Relaxed surfaces of YSnGe (Cmcm)

Miller indices refer to the conventional cell with roughly a = 4.2 Å, b = 16.8 Å, c = 4.0 Å. A slab's termination, or an adsorbate's site, needn't be the most stable one. Unless it was free, the lattice is the bulk crystal's, which may come from another functional.

A (041) slab (6 Ge, 6 Sn and 6 Y atoms), relaxed in r2SCAN with the first 10 atoms held:
18
Lattice="4.2432 0 0 2.1216 11.6244 0 0 0 25.324" pbc="T T F"
Sn 2.122 9.813 10.554
Ge 4.243 4.526 11.061
Ge 4.243 1.93 11.359
Sn 4.243 8.268 11.866
Y 4.243 11.596 12.273
Y 2.122 3.686 13.051
Sn 2.122 7.014 13.458
Ge 4.243 1.727 13.965
Ge 2.122 10.756 14.263
Sn 4.243 5.469 14.77
Ge 4.243 4.961 8.63
Sn 4.243 0.47 8.999
Y 2.122 2.947 9.389
Y 2.122 6.518 10.071
Y 4.243 8.763 15.253
Y 2.122 0.71 15.935
Sn 4.243 3.188 16.325
Ge 2.122 10.321 16.694

A (041) slab (6 Ge, 6 Sn and 6 Y atoms), relaxed in r2SCAN with the first 9 atoms held:
18
Lattice="4.2432 0 0 2.1216 11.6244 0 0 0 25.324" pbc="T T F"
Ge 4.243 4.961 7.38
Sn 4.243 0.47 7.749
Y 2.122 2.947 8.139
Y 2.122 6.518 8.821
Sn 2.122 9.813 9.304
Ge 4.243 4.526 9.811
Ge 4.243 1.93 10.109
Sn 4.243 8.268 10.616
Y 4.243 11.596 11.023
Y 2.122 3.747 11.904
Sn 2.122 6.896 12.329
Ge 4.243 1.624 12.594
Ge 2.122 10.749 12.932
Sn 4.243 5.797 14.033
Y 4.243 8.867 14.009
Y 2.122 0.756 14.665
Sn 4.243 3.19 14.846
Ge 2.122 10.425 15.404

A (041) slab with H added as an adsorbate (12 Ge, 1 H, 12 Sn and 12 Y atoms), relaxed in r2SCAN with the first 18 atoms held:
37
Lattice="8.4864 0 0 2.1216 11.6244 0 0 0 25.324" pbc="T T F"
Ge 4.243 4.961 7.38
Ge 8.486 4.961 7.38
Sn 4.243 0.47 7.749
Sn 8.486 0.47 7.749
Y 2.122 2.947 8.139
Y 6.365 2.947 8.139
Y 2.122 6.518 8.821
Y 6.365 6.518 8.821
Sn 2.122 9.813 9.304
Sn 6.365 9.813 9.304
Ge 4.243 4.526 9.811
Ge 8.486 4.526 9.811
Ge 4.243 1.93 10.109
Ge 8.486 1.93 10.109
Sn 4.243 8.268 10.616
Sn 8.486 8.268 10.616
Y 4.243 11.596 11.023
Y 8.486 11.596 11.023
Y 2.118 3.765 11.918
Y 6.365 3.761 11.915
Sn 6.372 6.913 12.346
Sn 2.111 6.925 12.364
Ge 4.24 1.638 12.586
Ge 8.487 1.6 12.617
Ge 2.118 10.735 12.921
Ge 6.368 10.753 12.923
Sn 4.247 5.832 14.043
Y 4.246 8.903 13.975
Y 8.482 8.895 13.99
Sn 8.478 5.813 14.063
Y 2.174 0.784 14.642
Y 6.307 0.783 14.641
Sn 4.239 3.225 14.836
Sn 8.479 3.189 14.845
H 2.128 8.993 15.282
Ge 6.363 10.421 15.401
Ge 2.119 10.625 15.496

A (041) slab with H added as an adsorbate (12 Ge, 1 H, 12 Sn and 12 Y atoms), relaxed in r2SCAN with the first 18 atoms held:
37
Lattice="8.4864 0 0 2.1216 11.6244 0 0 0 25.324" pbc="T T F"
Ge 4.243 4.961 7.38
Ge 8.486 4.961 7.38
Sn 4.243 0.47 7.749
Sn 8.486 0.47 7.749
Y 2.122 2.947 8.139
Y 6.365 2.947 8.139
Y 2.122 6.518 8.821
Y 6.365 6.518 8.821
Sn 2.122 9.813 9.304
Sn 6.365 9.813 9.304
Ge 4.243 4.526 9.811
Ge 8.486 4.526 9.811
Ge 4.243 1.93 10.109
Ge 8.486 1.93 10.109
Sn 4.243 8.268 10.616
Sn 8.486 8.268 10.616
Y 4.243 11.596 11.023
Y 8.486 11.596 11.023
Y 6.364 3.762 11.859
Y 2.126 3.706 12.014
Sn 2.128 6.89 12.338
Sn 6.371 6.908 12.351
Ge 4.287 1.607 12.588
Ge 8.449 1.622 12.603
Ge 2.117 10.747 12.935
Ge 6.362 10.729 12.922
Sn 8.496 5.816 14.045
Y 4.235 8.918 14.015
Y 8.483 8.883 14.035
Sn 4.248 5.854 14.072
H 2.162 3.047 14.154
Y 2.123 0.932 14.607
Y 6.355 0.683 14.678
Sn 4.663 3.254 14.852
Sn 8.012 3.251 14.892
Ge 2.151 10.442 15.41
Ge 6.319 10.442 15.402
